Relaxed surfaces of Nb5Mo2Pd2N6 (R3m)

Miller indices refer to the conventional cell with roughly a = 2.9 Å, c = 70.9 Å. A slab's termination, or an adsorbate's site, needn't be the most stable one. Unless it was free, the lattice is the bulk crystal's, which may come from another functional.

A (0001) slab (2 Mo, 6 N, 5 Nb and 2 Pd atoms), relaxed in RPBE:
15
Lattice="2.9481 0 0 -1.4741 2.5532 0 0 0 36.3078" pbc="T T F"
Pd 0 0 7.388
Mo 0 1.702 9.503
N 0 0 10.886
Nb 0 1.702 12.346
N 0 0 13.798
Nb 0 1.702 15.255
N 0 0 16.706
Nb 0 1.702 18.159
N 0 0 19.613
Nb 0 1.702 21.064
N 0 0 22.521
Nb 0 1.702 23.973
N 0 0 25.433
Mo 0 1.702 26.816
Pd 0 0 28.931

A (0001) slab with H added as an adsorbate (1 H, 6 Mo, 18 N, 15 Nb and 6 Pd atoms), relaxed in RPBE with the first 39 atoms held:
46
Lattice="0 5.1063 0 -4.4222 2.5532 0 0 0 36.3078" pbc="T T F"
Pd 0 0 6.138
Pd -1.474 2.553 6.138
Pd -2.948 5.106 6.138
Mo -2.948 1.702 8.253
Mo 0 1.702 8.253
Mo -1.474 4.255 8.253
N 0 0 9.636
N -1.474 2.553 9.636
N -2.948 5.106 9.636
Nb -2.948 1.702 11.096
Nb 0 1.702 11.096
Nb -1.474 4.255 11.096
N 0 0 12.548
N -1.474 2.553 12.548
N -2.948 5.106 12.548
Nb -2.948 1.702 14.005
Nb 0 1.702 14.005
Nb -1.474 4.255 14.005
N 0 0 15.456
N -1.474 2.553 15.456
N -2.948 5.106 15.456
Nb -2.948 1.702 16.909
Nb 0 1.702 16.909
Nb -1.474 4.255 16.909
N 0 0 18.363
N -1.474 2.553 18.363
N -2.948 5.106 18.363
Nb -2.948 1.702 19.814
Nb 0 1.702 19.814
Nb -1.474 4.255 19.814
N 0 0 21.271
N -1.474 2.553 21.271
N -2.948 5.106 21.271
Nb -2.948 1.702 22.723
Nb 0 1.702 22.723
Nb -1.474 4.255 22.723
N 0 0 24.183
N -1.474 2.553 24.183
N -2.948 5.106 24.183
Mo -2.948 1.702 25.561
Mo 0 1.702 25.561
Mo -1.474 4.255 25.561
Pd -1.424 2.582 27.691
Pd 0 5.049 27.691
Pd -2.997 5.135 27.691
H 0 3.404 28.644

A (0001) slab with H added as an adsorbate (1 H, 6 Mo, 18 N, 15 Nb and 6 Pd atoms), relaxed in RPBE with the first 39 atoms held:
46
Lattice="0 5.1063 0 -4.4222 2.5532 0 0 0 36.3078" pbc="T T F"
Pd 0 0 6.138
Pd -1.474 2.553 6.138
Pd -2.948 5.106 6.138
Mo -2.948 1.702 8.253
Mo 0 1.702 8.253
Mo -1.474 4.255 8.253
N 0 0 9.636
N -1.474 2.553 9.636
N -2.948 5.106 9.636
Nb -2.948 1.702 11.096
Nb 0 1.702 11.096
Nb -1.474 4.255 11.096
N 0 0 12.548
N -1.474 2.553 12.548
N -2.948 5.106 12.548
Nb -2.948 1.702 14.005
Nb 0 1.702 14.005
Nb -1.474 4.255 14.005
N 0 0 15.456
N -1.474 2.553 15.456
N -2.948 5.106 15.456
Nb -2.948 1.702 16.909
Nb 0 1.702 16.909
Nb -1.474 4.255 16.909
N 0 0 18.363
N -1.474 2.553 18.363
N -2.948 5.106 18.363
Nb -2.948 1.702 19.814
Nb 0 1.702 19.814
Nb -1.474 4.255 19.814
N 0 0 21.271
N -1.474 2.553 21.271
N -2.948 5.106 21.271
Nb -2.948 1.702 22.723
Nb 0 1.702 22.723
Nb -1.474 4.255 22.723
N 0 0 24.183
N -1.474 2.553 24.183
N -2.948 5.106 24.183
Mo -2.947 1.702 25.566
Mo -4.422 4.255 25.557
Mo -1.473 4.255 25.557
Pd -4.383 2.531 27.703
Pd -1.507 2.532 27.703
Pd -2.946 5.146 27.703
H -2.946 1.701 28.606
